Relaxed surfaces of Sm5Ga2Te2 (Cmce)

Miller indices refer to the conventional cell with roughly a = 15.7 Å, b = 8.1 Å, c = 8.1 Å. A slab's termination, or an adsorbate's site, needn't be the most stable one. Unless it was free, the lattice is the bulk crystal's, which may come from another functional.

A (100) slab (8 Ga, 20 Sm and 8 Te atoms, net moment 11.6 μB), relaxed in r2SCAN:
36
Lattice="8.098 0 0 0 8.0505 0 0 0 29.6824" pbc="T T F"
Te 4.049 0 7.739
Te 0 4.025 7.739
Sm 1.438 1.429 8.944
Sm 5.487 2.596 8.944
Sm 2.611 5.454 8.944
Sm 6.66 6.621 8.944
Ga 7.122 0.966 10.925
Ga 3.073 3.059 10.925
Ga 5.025 4.991 10.925
Ga 0.976 7.084 10.925
Sm 4.049 0 10.958
Sm 0 4.025 10.958
Sm 1.375 1.36 12.927
Sm 5.424 2.665 12.927
Sm 2.674 5.386 12.927
Sm 6.723 6.69 12.927
Te 4.049 0 14.152
Te 0 4.025 14.152
Te 0 0 15.53
Te 4.049 4.025 15.53
Sm 5.424 1.36 16.755
Sm 1.375 2.665 16.755
Sm 6.723 5.386 16.755
Sm 2.674 6.69 16.755
Sm 0 0 18.725
Sm 4.049 4.025 18.725
Ga 3.073 0.966 18.757
Ga 7.122 3.059 18.757
Ga 0.976 4.991 18.757
Ga 5.025 7.084 18.757
Sm 5.487 1.429 20.739
Sm 1.438 2.596 20.739
Sm 6.66 5.454 20.739
Sm 2.611 6.621 20.739
Te 0 0 21.944
Te 4.049 4.025 21.944
